Relaxed point defects in BaSr2Mg2CuLiP4 (P3)

Each is one defect in a periodic cell, named by the atoms that it adds and removes. Nearby atoms may have rearranged, and its site needn't be the most stable one. Unless it was free, the lattice is the bulk crystal's, which may come from another functional.

One interstitial P atom (Ba9Cu9Li9Mg18P37Sr18, charge -3), loosely relaxed in r2SCAN:
100
Lattice="11.1529 6.4391 0 0 12.8783 0 0 0 15.8991" pbc="T T T"
P 7.442 4.297 0.077
Mg 1.227 2.161 0.891
Mg 5.05 4.304 0.906
Mg 1.236 6.415 0.889
Mg 8.646 6.359 0.921
Mg 4.922 8.618 0.926
Mg 1.291 10.744 0.924
Mg 8.696 10.744 0.891
Mg 4.938 12.814 0.925
Mg 8.62 15.102 0.912
P 2.533 4.289 1.64
P 9.889 8.548 1.634
P 9.891 12.929 1.64
P 2.444 8.537 1.657
P 6.251 10.717 1.657
P 2.455 12.923 1.657
P 6.073 14.802 1.827
P 6.074 6.649 1.857
P 10.165 17.184 1.855
Ba 7.435 17.162 3.525
Ba 0.004 4.285 3.642
Sr 0.013 8.591 3.643
Sr 7.422 8.594 3.642
Sr 3.717 15.002 3.639
Sr 3.713 6.456 3.661
Ba 3.721 10.723 3.654
Sr 0.014 12.88 3.666
Sr 7.421 12.863 3.661
P 1.276 2.14 5.817
Cu 2.511 4.245 5.789
P 4.95 4.258 5.798
Cu 6.217 6.45 5.774
P 1.22 6.46 5.812
P 8.65 6.452 5.805
Cu 2.444 8.587 5.818
Cu 9.86 8.579 5.792
Cu 6.207 10.692 5.814
P 8.656 10.695 5.811
Cu 2.499 12.899 5.813
P 4.928 12.89 5.847
Cu 9.931 12.915 5.792
Cu 6.167 15.033 5.776
P 8.701 15.025 5.801
Cu 9.915 17.138 5.773
P 4.983 8.589 5.858
P 1.235 10.691 5.853
Sr 3.736 2.162 7.932
Sr 0.003 4.294 7.913
Sr 7.437 4.294 7.935
Ba 3.732 6.423 7.929
Ba 11.133 6.434 7.927
Sr 7.438 8.566 7.931
Sr 3.717 10.732 7.939
Ba 7.44 12.899 7.928
Sr 11.134 15.035 7.933
Li 1.24 2.147 10.04
P 2.433 4.284 10.012
Li 1.248 6.444 10.042
P 6.217 6.412 10.045
P 2.5 8.616 10.039
Li 4.957 8.589 10.047
P 9.93 8.629 10.012
P 6.156 10.736 10.03
Li 8.676 10.745 10.038
P 2.494 12.842 10.037
P 9.945 12.843 10.015
Li 4.958 12.882 10.047
P 6.209 15.054 10.033
P 9.881 17.167 10.033
Li 4.965 4.303 10.138
Li 8.68 6.434 10.142
Li 1.239 10.735 10.052
Li 8.666 15.031 10.139
Sr 0.003 4.293 12.174
Sr 3.712 6.452 12.204
Ba 0.011 8.6 12.185
Ba 7.422 8.603 12.179
Sr 3.72 10.733 12.205
Sr 0.023 12.889 12.196
Sr 7.429 12.861 12.201
Ba 3.724 15.009 12.186
Sr 7.435 4.292 12.317
P 4.811 4.347 13.993
P 8.807 6.543 13.996
P 8.693 14.869 13.986
P 1.215 2.149 14.168
P 1.253 6.414 14.168
P 4.926 8.57 14.192
P 1.247 10.762 14.189
P 8.69 10.761 14.17
P 4.978 12.847 14.19
Mg 2.482 4.286 14.904
Mg 2.464 8.58 14.948
Mg 9.915 8.593 14.899
Mg 6.205 10.714 14.946
Mg 2.482 12.889 14.946
Mg 9.915 12.885 14.903
Mg 6.262 6.358 14.97
Mg 6.235 15.101 14.978
Mg 9.816 17.17 14.967

One interstitial P atom (Ba9Cu9Li9Mg18P37Sr18, charge -2, atomic moments summing to 0.4 μB), loosely relaxed in r2SCAN:
100
Lattice="11.1529 6.4391 0 0 12.8783 0 0 0 15.8991" pbc="T T T"
P 7.462 17.172 0.073
Mg 1.231 2.164 0.898
Mg 1.243 6.413 0.896
Mg 8.634 6.441 0.871
Mg 4.898 8.639 0.932
Mg 1.232 10.744 0.891
Mg 8.691 10.745 0.887
Mg 4.909 12.793 0.931
Mg 8.597 15.023 0.873
Mg 5.057 4.299 0.961
P 9.895 8.563 1.643
P 9.894 12.917 1.639
P 2.541 4.288 1.663
P 2.411 8.562 1.658
P 6.245 10.719 1.661
P 2.416 12.899 1.663
P 10.011 17.178 1.734
P 6.067 6.662 1.845
P 6.062 14.789 1.823
Ba 7.408 4.285 3.556
Sr 11.136 15.033 3.638
Ba 0.005 4.294 3.659
Sr 11.137 6.434 3.661
Sr 3.7 6.469 3.678
Sr 7.415 8.601 3.654
Ba 3.715 10.724 3.669
Sr 7.415 12.857 3.677
Sr 3.7 14.99 3.658
P 1.265 2.136 5.816
Cu 2.502 4.248 5.795
P 4.938 4.256 5.805
P 1.213 6.466 5.81
Cu 6.211 6.458 5.785
P 8.645 6.45 5.803
Cu 2.428 8.589 5.813
Cu 9.862 8.577 5.798
P 1.215 10.694 5.821
Cu 6.204 10.691 5.822
P 8.653 10.694 5.815
Cu 2.486 12.898 5.811
Cu 9.928 12.918 5.797
Cu 6.154 15.028 5.785
P 8.695 15.026 5.8
Cu 9.908 17.137 5.777
P 4.977 8.59 5.86
P 4.921 12.89 5.853
Sr 3.728 2.154 7.932
Sr 0.006 4.296 7.916
Ba 3.724 6.429 7.929
Ba 11.142 6.434 7.929
Sr 7.438 8.571 7.93
Sr 3.715 10.732 7.937
Ba 7.44 12.896 7.927
Sr 11.14 15.031 7.934
Sr 7.439 17.171 7.932
Li 1.251 2.152 10.046
P 2.454 4.288 10.041
Li 1.259 6.443 10.048
P 2.51 8.615 10.043
Li 4.964 8.588 10.044
P 9.94 8.63 10.013
P 6.16 10.735 10.025
Li 8.681 10.743 10.031
P 9.953 12.84 10.01
Li 4.964 12.884 10.044
P 6.218 15.057 10.038
P 9.886 17.167 10.038
Li 4.978 4.301 10.094
P 6.223 6.407 10.051
Li 8.687 6.44 10.116
Li 1.245 10.738 10.065
P 2.503 12.849 10.052
Li 8.676 15.025 10.125
Sr 0.027 0.024 12.182
Sr 0.017 4.298 12.165
Sr 3.743 6.437 12.206
Ba 0.025 8.581 12.172
Ba 7.428 8.61 12.17
Sr 3.723 10.729 12.193
Sr 7.434 12.85 12.184
Ba 3.755 15.031 12.189
Sr 7.461 17.174 12.272
P 8.814 6.565 14.013
P 8.702 14.849 13.993
P 4.95 4.329 14.121
P 1.245 2.168 14.171
P 1.291 6.397 14.169
P 4.924 8.575 14.194
P 1.242 10.765 14.169
P 8.698 10.763 14.162
P 4.97 12.833 14.19
Mg 2.528 4.285 14.943
Mg 2.46 8.586 14.94
Mg 9.941 8.62 14.896
Mg 6.214 10.712 14.946
Mg 2.474 12.889 14.942
Mg 9.945 12.863 14.896
Mg 9.823 17.165 14.908
Mg 6.272 6.435 15.002
Mg 6.241 15.014 14.998

One interstitial Ba atom (Ba10Cu9Li9Mg18P36Sr18, charge +2), relaxed in r2SCAN:
100
Lattice="11.1529 6.4391 0 0 12.8783 0 0 0 15.8991" pbc="T T T"
Sr 7.436 12.888 0.025
Mg 1.222 2.182 0.973
Mg 4.938 4.378 0.969
Mg 1.314 6.426 0.969
Mg 8.66 6.42 0.974
Mg 4.902 8.541 0.968
Mg 8.808 10.505 1.03
Mg 1.271 10.741 0.972
Mg 4.685 12.893 1.031
Mg 8.812 15.266 1.031
P 6.217 10.709 1.641
P 9.932 12.922 1.643
P 6.159 15.033 1.645
P 2.514 4.293 1.737
P 6.183 6.482 1.738
P 2.455 8.565 1.739
P 9.935 8.475 1.78
P 2.364 12.928 1.778
P 10.006 17.255 1.778
Sr -0.001 0.01 3.822
Sr 3.682 2.178 3.768
Ba 0.007 4.306 3.787
Ba 7.426 4.309 3.786
Sr 3.718 6.446 3.779
Sr 0.043 8.615 3.768
Sr 7.431 8.554 3.77
Ba 3.717 10.733 3.782
Ba 7.438 12.889 3.869
P 1.265 2.153 5.893
Cu 2.491 4.273 5.889
P 4.928 4.274 5.883
P 1.235 6.475 5.88
Cu 6.209 6.471 5.889
P 8.653 6.46 5.891
Cu 2.451 8.592 5.89
P 4.985 8.576 5.885
Cu 9.867 8.58 5.9
Cu 6.216 10.638 5.924
P 1.23 10.709 5.892
P 8.664 10.654 5.929
Cu 2.487 12.917 5.899
P 4.891 12.918 5.93
Cu 10.003 12.978 5.924
Cu 6.075 15.06 5.924
P 8.747 15.06 5.931
Cu 9.942 17.148 5.9
Ba 0.001 0.011 8.01
Sr 3.692 2.163 8.024
Sr 0 4.297 8.005
Sr 7.441 4.305 8.007
Ba 3.718 6.448 8.012
Sr 0.024 8.616 8.026
Sr 7.438 8.573 8.022
Sr 3.714 10.743 8.009
Ba 7.438 12.89 7.997
Li 1.233 2.151 10.109
P 2.438 4.295 10.113
Li 4.963 4.302 10.116
Li 1.238 6.45 10.117
P 6.223 6.416 10.118
Li 8.688 6.45 10.109
P 2.496 8.632 10.119
Li 4.961 8.603 10.116
P 9.935 8.621 10.138
P 6.163 10.747 10.139
Li 8.682 10.736 10.094
Li 1.239 10.757 10.115
P 2.493 12.856 10.14
Li 4.95 12.893 10.092
P 9.929 12.855 10.143
Li 8.683 15.046 10.093
P 6.219 15.06 10.143
P 9.881 17.184 10.134
Sr 7.436 12.888 12.132
Sr 0.001 0.011 12.225
Ba 3.7 2.156 12.206
Sr 0.013 4.284 12.198
Sr 7.445 4.323 12.197
Sr 3.72 6.45 12.182
Ba 0.009 8.612 12.207
Ba 7.445 8.581 12.207
Sr 3.698 10.74 12.198
P 1.199 2.167 14.241
P 4.93 4.426 14.189
P 1.361 6.409 14.189
P 8.687 6.408 14.241
P 4.864 8.512 14.189
P 1.268 10.773 14.239
P 8.699 10.761 14.284
P 4.963 12.854 14.286
P 8.644 15.046 14.288
Mg 6.058 10.509 14.909
Mg 10.186 12.883 14.91
Mg 6.063 15.271 14.911
Mg 2.49 4.276 14.997
Mg 6.212 6.471 14.996
Mg 9.926 8.523 14.991
Mg 2.451 8.597 14.996
Mg 2.41 12.913 14.99
Mg 9.969 17.226 14.991

One interstitial Ba atom (Ba10Cu9Li9Mg18P36Sr18, charge +1, atomic moments summing to 0.3 μB), relaxed in r2SCAN:
100
Lattice="11.1529 6.4391 0 0 12.8783 0 0 0 15.8991" pbc="T T T"
Sr 7.438 12.882 0.038
Mg 1.223 2.181 0.985
Mg 4.944 4.375 0.972
Mg 1.316 6.429 0.969
Mg 8.657 6.416 0.982
Mg 4.898 8.54 0.974
Mg 8.8 10.505 1.049
Mg 1.274 10.737 0.98
Mg 4.689 12.871 1.046
Mg 8.817 15.27 1.031
P 6.21 10.687 1.632
P 9.946 12.932 1.626
P 6.167 15.033 1.631
P 2.519 4.292 1.727
P 6.181 6.476 1.736
P 2.456 8.557 1.735
P 9.936 8.468 1.773
P 2.364 12.924 1.776
P 10.01 17.255 1.778
Sr 0.001 0.01 3.815
Sr 3.694 2.172 3.76
Ba 7.429 4.296 3.777
Sr 3.715 6.445 3.775
Sr 0.034 8.607 3.758
Sr 7.432 8.562 3.76
Ba 3.72 10.734 3.772
Ba 11.15 10.752 3.773
Ba 7.441 12.882 3.847
P 1.262 2.157 5.899
Cu 2.49 4.276 5.871
P 4.927 4.277 5.891
P 1.232 6.478 5.886
Cu 6.208 6.471 5.881
P 8.65 6.464 5.896
Cu 2.449 8.593 5.884
P 4.983 8.579 5.891
Cu 9.866 8.581 5.896
Cu 6.211 10.641 5.92
P 1.228 10.711 5.9
P 8.66 10.655 5.941
Cu 2.486 12.917 5.894
P 4.888 12.919 5.94
Cu 9.996 12.983 5.899
Cu 6.09 15.058 5.898
P 8.741 15.068 5.947
Cu 9.943 17.148 5.895
Sr 3.695 2.17 8.011
Sr 7.438 4.309 8.001
Ba 3.716 6.451 8.007
Ba 11.151 6.454 8.005
Sr 0.018 8.616 8.019
Sr 7.435 8.577 8.015
Sr 3.711 10.748 8.001
Sr 11.15 10.745 7.994
Ba 7.436 12.898 7.99
Li 1.234 2.154 10.107
P 2.439 4.296 10.116
Li 4.963 4.303 10.118
P 6.223 6.417 10.12
Li 1.237 6.451 10.12
Li 8.687 6.453 10.111
P 2.496 8.633 10.121
Li 4.96 8.606 10.117
P 9.935 8.623 10.141
P 6.163 10.749 10.142
Li 8.68 10.738 10.092
Li 1.238 10.757 10.114
P 2.492 12.857 10.142
Li 4.95 12.895 10.092
P 9.928 12.856 10.147
Li 8.683 15.047 10.095
P 9.882 17.187 10.138
P 6.22 15.062 10.152
Sr 7.437 12.887 12.145
Sr 0.002 0.012 12.232
Ba 3.701 2.151 12.215
Sr 0.009 4.286 12.206
Sr 7.446 4.322 12.204
Sr 3.72 6.45 12.186
Ba 0.008 8.612 12.214
Ba 7.447 8.584 12.213
Sr 3.699 10.742 12.207
P 1.198 2.165 14.246
P 4.933 4.424 14.187
P 1.362 6.408 14.184
P 8.689 6.408 14.241
P 4.862 8.509 14.184
P 1.268 10.774 14.24
P 8.698 10.761 14.291
P 4.962 12.848 14.292
P 8.646 15.05 14.287
Mg 6.057 10.501 14.919
Mg 10.188 12.891 14.913
Mg 6.071 15.267 14.914
Mg 2.492 4.275 15
Mg 6.213 6.471 15.001
Mg 9.924 8.523 15.001
Mg 2.452 8.595 15
Mg 2.415 12.908 15.002
Mg 9.972 17.223 14.998

One interstitial Sr atom (Ba9Cu9Li9Mg18P36Sr19, charge +2), relaxed in r2SCAN:
100
Lattice="11.1529 6.4391 0 0 12.8783 0 0 0 15.8991" pbc="T T T"
Sr 0.001 0.001 0.011
Mg 4.988 4.294 0.933
Mg 1.226 6.412 0.933
Mg 4.943 8.61 0.932
Mg 8.662 10.802 0.941
Mg 5.025 12.855 0.94
Mg 8.623 14.979 0.94
Mg 1.376 2.375 1.01
Mg 8.407 6.443 1.009
Mg 1.373 10.498 1.008
P 9.892 8.564 1.644
P 2.473 12.91 1.642
P 9.945 17.159 1.64
P 2.572 4.369 1.736
P 6.082 6.48 1.737
P 2.502 8.465 1.737
P 6.234 10.721 1.697
P 9.903 12.915 1.699
P 6.171 14.995 1.7
Sr 7.42 8.604 3.727
Ba 3.732 10.732 3.738
Ba 11.147 10.745 3.74
Sr 7.437 12.879 3.741
Sr 3.743 15.03 3.727
Sr 11.147 15.001 3.727
Ba 7.428 17.16 3.738
Sr 0.001 0.001 3.823
Sr 3.718 6.439 3.777
P 1.275 2.139 5.832
Cu 2.499 4.248 5.843
P 4.942 4.253 5.85
P 1.215 6.46 5.848
Cu 6.22 6.474 5.842
P 8.654 6.464 5.827
Cu 2.43 8.586 5.843
Cu 9.861 8.59 5.84
P 1.22 10.695 5.828
Cu 6.216 10.699 5.845
P 8.655 10.697 5.838
Cu 2.508 12.913 5.839
P 4.939 12.901 5.836
Cu 9.928 12.908 5.846
Cu 6.158 15.019 5.845
P 8.708 15.018 5.843
Cu 9.933 17.122 5.839
P 4.991 8.584 5.852
Ba 0.001 0.002 7.957
Sr 3.723 2.148 7.962
Sr 0.002 4.295 7.954
Sr 7.435 4.294 7.955
Ba 3.719 6.44 7.956
Sr 0 8.584 7.962
Sr 7.433 8.59 7.961
Sr 3.721 10.732 7.955
Ba 7.436 12.88 7.961
Li 1.246 2.158 10.057
P 2.443 4.294 10.079
Li 4.955 4.303 10.053
Li 1.249 6.444 10.051
P 6.214 6.407 10.084
Li 8.668 6.444 10.057
P 2.499 8.616 10.083
Li 4.957 8.583 10.05
P 9.938 8.612 10.099
Li 1.247 10.729 10.059
P 6.16 10.726 10.069
Li 8.68 10.735 10.069
P 2.493 12.845 10.099
P 9.94 12.849 10.073
Li 4.957 12.881 10.069
Li 8.677 15.033 10.066
P 6.211 15.06 10.073
P 9.88 17.178 10.095
Sr 0.002 0.001 12.102
Sr 7.438 12.881 12.144
Ba 3.725 2.161 12.165
Sr 0.01 4.316 12.155
Sr 7.414 4.291 12.154
Sr 3.72 6.441 12.175
Ba 0.01 8.574 12.164
Ba 7.42 8.585 12.165
Sr 3.734 10.715 12.155
P 4.986 4.324 14.196
P 1.254 6.4 14.197
P 4.918 8.596 14.198
P 8.653 10.851 14.159
P 5.073 12.838 14.159
P 8.585 14.949 14.16
P 1.21 2.154 14.261
P 8.685 6.409 14.259
P 1.262 10.754 14.257
Mg 9.785 8.815 14.883
Mg 2.743 12.875 14.882
Mg 9.782 16.947 14.881
Mg 2.533 4.338 14.953
Mg 6.131 6.464 14.952
Mg 2.492 8.515 14.952
Mg 6.21 10.707 14.961
Mg 9.931 12.903 14.96
Mg 6.168 15.026 14.96

One interstitial Mg atom (Ba9Cu9Li9Mg19P36Sr18, charge +2), loosely relaxed in r2SCAN:
100
Lattice="11.1529 6.4391 0 0 12.8783 0 0 0 15.8991" pbc="T T T"
Mg 4.984 4.297 0.908
Mg 1.231 6.412 0.91
Mg 4.942 8.606 0.91
Mg 8.682 10.775 0.893
Mg 4.99 12.85 0.893
Mg 8.636 15.01 0.895
Mg 1.328 2.301 0.957
Mg 8.497 6.439 0.957
Mg 1.33 10.574 0.959
P 9.953 8.481 1.593
P 2.368 12.895 1.589
P 9.984 17.252 1.594
P 2.55 4.33 1.692
P 6.127 6.479 1.695
P 2.48 8.503 1.695
P 6.244 10.722 1.663
P 9.897 12.921 1.664
P 6.165 14.988 1.665
Sr 0.001 0.003 3.744
Sr 3.726 2.158 3.691
Ba 0.004 4.293 3.693
Sr 3.716 6.438 3.72
Sr 0.001 8.569 3.691
Sr 7.418 8.591 3.694
Ba 3.727 10.733 3.694
Sr 7.433 12.88 3.697
Ba 7.439 17.159 3.693
P 1.274 2.138 5.805
Cu 2.498 4.254 5.81
P 4.942 4.256 5.811
P 1.218 6.459 5.812
Cu 6.216 6.469 5.81
P 8.655 6.463 5.8
Cu 2.436 8.583 5.81
P 4.989 8.581 5.817
Cu 9.866 8.585 5.807
P 1.22 10.695 5.799
Cu 6.215 10.696 5.81
P 8.654 10.694 5.799
Cu 2.501 12.913 5.807
P 4.936 12.904 5.799
Cu 9.931 12.907 5.81
Cu 6.156 15.022 5.81
P 8.711 15.018 5.806
Cu 9.935 17.127 5.807
Ba 0 0.002 7.934
Sr 3.722 2.151 7.935
Sr 0.002 4.295 7.93
Sr 7.435 4.292 7.929
Ba 3.717 6.438 7.94
Sr 0.002 8.585 7.936
Sr 7.435 8.59 7.934
Sr 3.722 10.733 7.93
Ba 7.435 12.881 7.932
Li 1.242 2.152 10.033
Li 4.955 4.301 10.04
Li 1.248 6.445 10.04
Li 8.677 6.444 10.033
Li 4.959 8.584 10.038
Li 1.243 10.737 10.034
P 6.162 10.728 10.047
Li 8.677 10.738 10.043
Li 4.961 12.883 10.044
Li 8.677 15.029 10.042
P 2.441 4.293 10.06
P 6.218 6.407 10.066
P 2.499 8.619 10.068
P 9.935 8.616 10.069
P 2.497 12.847 10.068
P 9.937 12.851 10.052
P 6.212 15.058 10.052
P 9.88 17.174 10.063
Sr 0.003 0.001 12.11
Ba 3.722 2.164 12.146
Sr 0.003 4.312 12.13
Ba 0.006 8.584 12.147
Ba 7.425 8.587 12.145
Sr 3.737 10.729 12.128
Sr 7.438 12.88 12.139
Sr 7.424 17.162 12.128
Sr 3.721 6.439 12.165
P 8.679 10.811 14.148
P 5.027 12.838 14.148
P 1.171 2.064 14.247
P 4.989 4.331 14.174
P 1.259 6.396 14.175
P 8.786 6.422 14.25
P 4.911 8.595 14.176
P 8.606 14.99 14.15
P 1.199 10.839 14.252
Mg 2.518 4.306 14.944
Mg 6.167 6.466 14.946
Mg 2.473 8.546 14.946
Mg 9.828 8.739 14.884
Mg 6.213 10.71 14.927
Mg 2.658 12.879 14.88
Mg 9.927 12.904 14.927
Mg 6.17 15.023 14.927
Mg 9.823 17.02 14.883
Mg 0.004 12.874 15.872

P in place of one Li atom (Ba9Cu9Li8Mg18P37Sr18, charge +2), loosely relaxed in r2SCAN:
99
Lattice="11.1529 6.4391 0 0 12.8783 0 0 0 15.8991" pbc="T T T"
Mg 1.211 2.158 0.924
Mg 4.97 4.311 0.927
Mg 1.233 6.419 0.94
Mg 8.669 6.419 0.91
Mg 4.937 8.594 0.927
Mg 1.249 10.743 0.925
Mg 8.686 10.741 0.925
Mg 4.949 12.864 0.935
Mg 8.652 15.037 0.932
P 2.518 4.283 1.686
P 6.178 6.477 1.675
P 9.881 8.55 1.671
P 2.453 8.558 1.684
P 6.233 10.731 1.685
P 2.451 12.917 1.69
P 9.885 12.913 1.695
P 6.168 14.995 1.691
P 9.95 17.17 1.673
Sr 3.723 6.437 3.65
Sr 7.438 8.574 3.643
Sr 3.721 15.016 3.636
Sr 11.15 15.029 3.63
Ba 0.001 4.271 3.651
Ba 7.444 4.301 3.669
Sr 11.138 6.438 3.673
Ba 3.725 10.728 3.659
Sr 7.437 12.875 3.664
P 1.232 6.463 5.705
P 1.286 2.135 5.832
Cu 2.513 4.229 5.773
P 4.948 4.234 5.813
Cu 6.242 6.486 5.797
P 8.663 6.461 5.817
Cu 2.453 8.585 5.78
P 4.997 8.584 5.828
Cu 9.868 8.571 5.805
P 1.233 10.698 5.822
Cu 6.238 10.677 5.794
P 8.664 10.694 5.82
Cu 2.482 12.897 5.792
P 4.957 12.889 5.816
Cu 9.933 12.905 5.772
Cu 6.19 15.017 5.793
P 8.71 15.014 5.824
Cu 9.932 17.14 5.802
Sr 0.021 4.31 7.798
Ba 3.728 6.418 7.818
Sr 0.021 8.562 7.81
Sr 3.751 10.768 7.841
Sr 3.766 14.962 7.841
Sr 7.448 4.303 7.925
Ba 11.148 6.437 7.941
Sr 7.444 8.582 7.941
Ba 7.435 12.869 7.903
P 1.227 6.432 9.769
Li 1.201 2.193 10.064
Li 4.975 4.351 10.083
P 6.202 6.412 10.05
Li 8.683 6.445 10.073
P 2.364 8.373 10.146
Li 4.937 8.521 10.067
P 9.945 8.645 10.064
Li 1.197 10.694 10.064
P 6.133 10.727 10.064
Li 8.718 10.721 10.083
P 2.506 12.829 10.077
Li 4.957 12.873 10.082
P 10.148 12.853 10.091
P 6.203 15.042 10.072
Li 8.699 15.072 10.064
P 9.89 17.157 10.068
P 2.326 4.517 10.238
Ba 3.713 2.147 12.241
Sr 7.438 4.314 12.211
Sr 11.143 6.439 12.215
Ba 7.428 8.583 12.196
Sr 3.707 6.452 12.321
Sr 11.136 10.741 12.314
Sr 3.729 10.771 12.301
Sr 7.368 12.892 12.32
Ba 11.121 15.051 12.296
P 1.19 2.152 14.189
P 4.973 4.329 14.191
P 1.242 6.407 14.223
P 8.686 6.405 14.177
P 4.909 8.603 14.194
P 1.261 10.773 14.19
P 8.679 10.777 14.189
P 4.956 12.856 14.203
P 8.61 15.028 14.199
Mg 2.489 4.281 14.981
Mg 6.201 6.464 14.96
Mg 2.455 8.585 14.983
Mg 9.881 8.573 14.957
Mg 6.207 10.719 14.984
Mg 2.454 12.907 14.984
Mg 9.899 12.903 14.994
Mg 6.168 15.038 14.99
Mg 9.918 17.172 14.96

P in place of one Li atom (Ba9Cu9Li8Mg18P37Sr18, charge -2), loosely relaxed in r2SCAN:
99
Lattice="11.1529 6.4391 0 0 12.8783 0 0 0 15.8991" pbc="T T T"
Mg 1.219 2.156 0.908
Mg 4.969 4.299 0.905
Mg 1.236 6.418 0.934
Mg 8.67 6.419 0.899
Mg 4.938 8.591 0.909
Mg 1.25 10.749 0.913
Mg 8.691 10.739 0.908
Mg 4.957 12.852 0.919
Mg 8.647 15.033 0.912
P 2.519 4.282 1.689
P 6.178 6.471 1.668
P 9.885 8.546 1.676
P 2.454 8.56 1.69
P 6.239 10.72 1.681
P 2.457 12.917 1.685
P 9.884 12.913 1.69
P 6.166 14.991 1.686
P 9.947 17.168 1.676
Sr 3.707 2.149 3.679
Ba 0.001 4.28 3.698
Ba 7.438 4.293 3.698
Sr 3.716 6.438 3.696
Sr 11.146 6.441 3.707
Sr 7.431 8.576 3.683
Ba 3.726 10.73 3.69
Sr 7.433 12.876 3.704
Sr 11.147 15.023 3.666
P 1.221 6.469 5.734
P 1.262 2.143 5.817
Cu 2.494 4.26 5.823
P 4.933 4.265 5.806
Cu 6.17 6.45 5.835
P 8.645 6.464 5.825
Cu 2.436 8.577 5.805
P 4.977 8.564 5.812
Cu 9.894 8.61 5.847
P 1.216 10.688 5.794
Cu 6.223 10.676 5.808
P 8.66 10.694 5.812
Cu 2.487 12.908 5.804
P 4.931 12.902 5.79
Cu 9.935 12.91 5.817
Cu 6.151 15.022 5.812
P 8.706 15.012 5.803
Cu 9.952 17.087 5.828
Sr 7.428 8.577 7.937
Sr 3.733 10.754 7.924
Ba 0.005 12.868 7.944
Sr 7.432 17.156 7.949
Ba 3.61 6.426 8.024
Sr 0.032 8.512 8.005
Ba 7.43 12.87 7.956
Sr 3.711 15.009 7.957
Sr 0.109 4.477 8.107
P 2.547 3.995 10.017
Li 1.224 2.041 10.061
Li 4.977 4.253 10.059
P 6.209 6.384 10.063
Li 8.672 6.426 10.072
P 1.379 7.005 10.052
Li 5.035 8.569 10.064
P 9.924 8.585 10.069
P 2.644 8.835 10.058
P 6.131 10.713 10.058
Li 8.603 10.651 10.07
Li 1.207 10.777 10.075
P 2.506 12.803 10.071
P 9.663 12.768 10.113
Li 4.964 12.872 10.07
P 6.229 15.044 10.072
Li 8.66 15.011 10.083
P 9.871 17.156 10.063
Sr 0.103 4.464 12.019
Sr 3.561 6.426 12.062
Sr 7.421 4.286 12.179
Ba 0.011 8.554 12.153
Ba 7.423 8.59 12.184
Sr 3.738 10.76 12.205
Sr 0.004 12.878 12.201
Sr 7.435 12.863 12.185
Ba 3.726 15.004 12.175
P 1.198 2.16 14.183
P 4.97 4.322 14.183
P 1.254 6.41 14.25
P 8.689 6.403 14.182
P 4.905 8.584 14.187
P 1.259 10.77 14.199
P 8.707 10.764 14.186
P 4.974 12.833 14.212
P 8.623 15.026 14.196
Mg 2.49 4.285 14.949
Mg 6.171 6.454 14.923
Mg 9.906 8.594 14.929
Mg 6.216 10.714 14.943
Mg 2.478 12.902 14.947
Mg 9.912 12.895 14.95
Mg 6.17 15.01 14.945
Mg 9.928 17.147 14.937
Mg 2.458 8.578 14.96

P in place of one Li atom (Ba9Cu9Li8Mg18P37Sr18, charge +1, atomic moments summing to 0.5 μB), loosely relaxed in r2SCAN:
99
Lattice="11.1529 6.4391 0 0 12.8783 0 0 0 15.8991" pbc="T T T"
Mg 1.214 2.155 0.919
Mg 4.971 4.308 0.918
Mg 1.235 6.418 0.947
Mg 8.67 6.417 0.905
Mg 4.938 8.592 0.921
Mg 1.25 10.742 0.918
Mg 8.686 10.739 0.92
Mg 4.953 12.862 0.924
Mg 8.655 15.036 0.92
P 2.52 4.281 1.692
P 6.178 6.474 1.674
P 9.882 8.548 1.672
P 2.455 8.558 1.694
P 6.233 10.728 1.679
P 2.454 12.913 1.682
P 9.884 12.913 1.697
P 6.171 14.995 1.683
P 9.95 17.168 1.672
Sr 11.147 15.028 3.649
Ba 7.442 4.297 3.685
Sr 3.724 6.436 3.671
Sr 11.14 6.437 3.687
Sr 7.434 8.576 3.658
Ba 3.725 10.727 3.676
Ba 11.151 10.71 3.671
Sr 7.435 12.875 3.678
Sr 3.716 15.019 3.651
P 1.223 6.462 5.728
P 1.277 2.137 5.828
Cu 2.51 4.235 5.785
P 4.942 4.25 5.819
Cu 6.218 6.474 5.813
P 8.656 6.46 5.823
Cu 2.446 8.586 5.785
P 4.99 8.578 5.825
Cu 9.87 8.583 5.816
P 1.227 10.695 5.819
Cu 6.229 10.678 5.801
P 8.66 10.695 5.818
Cu 2.48 12.897 5.8
P 4.944 12.895 5.814
Cu 9.927 12.905 5.785
Cu 6.174 15.026 5.801
P 8.712 15.016 5.827
Cu 9.941 17.122 5.818
Sr 0.034 4.339 7.86
Sr 7.442 4.299 7.932
Ba 3.672 6.438 7.883
Ba 11.148 6.437 7.94
Sr 0.054 8.522 7.889
Sr 7.439 8.584 7.94
Sr 3.737 10.754 7.878
Ba 7.425 12.874 7.905
Sr 3.743 14.985 7.868
P 1.215 6.413 9.999
P 6.201 6.412 10.05
P 10.01 12.819 10.035
Li 1.2 2.169 10.067
Li 4.964 4.341 10.077
P 2.367 4.381 10.141
Li 8.679 6.441 10.073
P 2.493 8.597 10.082
Li 4.973 8.561 10.067
P 9.939 8.632 10.064
Li 1.21 10.738 10.07
P 6.156 10.745 10.064
Li 8.7 10.712 10.075
P 2.505 12.857 10.064
Li 4.96 12.883 10.07
P 6.205 15.052 10.067
Li 8.698 15.054 10.068
P 9.889 17.156 10.07
Sr 7.438 4.306 12.196
Sr 11.145 6.442 12.206
Sr 3.64 6.459 12.247
Ba 0.019 8.556 12.231
Ba 7.43 8.587 12.189
Sr 3.734 10.764 12.246
Ba 3.718 15.019 12.224
Sr 0.01 4.34 12.263
Sr 7.389 12.879 12.273
P 1.194 2.155 14.185
P 4.969 4.334 14.179
P 1.247 6.403 14.248
P 8.688 6.403 14.177
P 4.903 8.593 14.185
P 1.263 10.765 14.18
P 8.69 10.775 14.185
P 4.966 12.85 14.197
P 8.626 15.024 14.182
Mg 6.193 6.463 14.947
Mg 9.888 8.576 14.948
Mg 9.925 17.162 14.947
Mg 2.493 4.279 14.979
Mg 2.457 8.583 14.985
Mg 6.207 10.714 14.965
Mg 2.462 12.901 14.967
Mg 9.903 12.901 14.988
Mg 6.176 15.035 14.968
